Relaxed structures: In0.1875Ga0.8125As0.625Sb0.375/Al0.5Ga0.5As0.25Sb0.75 on InP(001)

Each layer is strained to the substrate's lattice, and an alloy is one quasirandom cell.

A superlattice of the two layers (Al10As22Ga33In5Sb26), relaxed in r2SCAN:
96
Lattice="8.3226 0 0 0 8.3226 0 0 0 36.1727" pbc="T T T"
In 4.176 0.052 0.809
Ga 4.173 4.108 0.765
In 8.295 0.006 0.913
Ga 8.299 4.151 0.872
As 2.121 4.147 2.183
As 6.186 4.148 2.246
As 2.11 8.316 2.391
As 6.198 8.319 2.461
Ga 2.165 2.122 3.63
Ga 6.128 2.126 3.718
Ga 2.118 6.183 3.655
Ga 6.189 6.181 3.732
As 0.032 6.129 5.008
As 4.106 2.095 5.14
Sb 0.023 2.169 5.111
As 4.114 6.22 5.13
Ga 4.071 4.166 6.519
Ga 4.077 8.314 6.528
Ga 0.108 4.284 6.608
In 0.094 8.182 6.623
As 2.121 4.201 8.024
Sb 6.222 4.209 8.025
As 2.213 8.286 8.146
Sb 6.127 8.283 8.165
Ga 2.113 2.125 9.416
Ga 2.195 6.194 9.529
Ga 6.24 2.137 9.589
Ga 6.106 6.186 9.712
Sb 0.056 2.161 11.059
Sb 4.127 2.185 11.09
As 4.103 6.129 11.095
Sb 0.032 6.174 11.062
In 4.131 8.218 12.649
Ga 0.026 4.173 12.736
Ga 4.127 4.264 12.68
In 0.024 0.005 12.773
As 2.103 4.202 14.136
As 6.214 4.202 14.071
As 6.198 8.294 14.245
As 2.121 8.295 14.305
Ga 2.189 2.124 15.517
Ga 6.13 2.126 15.467
Ga 2.077 6.21 15.631
Ga 6.242 6.207 15.584
Sb 8.305 2.106 16.934
As 4.176 2.106 16.964
As 4.175 6.222 16.974
As 8.305 6.215 17.006
Ga 4.181 8.319 18.338
Ga 4.167 4.17 18.357
Al 8.299 8.241 18.417
Ga 8.311 4.226 18.456
Sb 2.11 0.018 19.945
Sb 6.208 0.009 20.021
Sb 2.108 4.154 19.962
Sb 6.207 4.158 19.988
Ga 2.096 6.249 21.492
Al 2.178 2.083 21.589
Ga 6.152 2.111 21.617
Ga 6.225 6.219 21.56
Sb 0.011 2.104 23.112
As 4.144 2.121 23.079
Sb 0.027 6.216 23.096
Sb 4.134 6.233 23.093
Al 4.157 0.121 24.513
Ga 4.093 4.09 24.61
Al 8.322 8.319 24.666
Al 0.125 4.161 24.762
Sb 2.137 0.011 26.178
Sb 6.181 0.015 26.183
As 2.16 4.142 26.177
Sb 6.202 4.146 26.181
Al 2.196 2.178 27.679
Al 2.203 6.136 27.658
Ga 6.121 6.238 27.748
Al 6.119 2.081 27.793
Sb 0.027 2.095 29.183
As 4.125 2.09 29.214
Sb 0.013 6.223 29.195
As 4.134 6.23 29.196
Ga 4.154 4.17 30.594
Ga 4.123 8.313 30.608
Al 0.022 0.018 30.773
Ga 8.318 4.139 30.771
Sb 2.128 4.132 32.25
Sb 6.185 4.135 32.239
Sb 2.128 0.024 32.327
Sb 6.182 0.03 32.267
Ga 2.084 6.204 33.812
Ga 6.231 6.222 33.777
Al 2.216 2.115 33.945
Ga 6.108 2.107 33.897
Sb 4.171 6.165 35.345
As 4.176 2.164 35.421
Sb 8.299 2.154 35.364
Sb 8.304 6.168 35.369
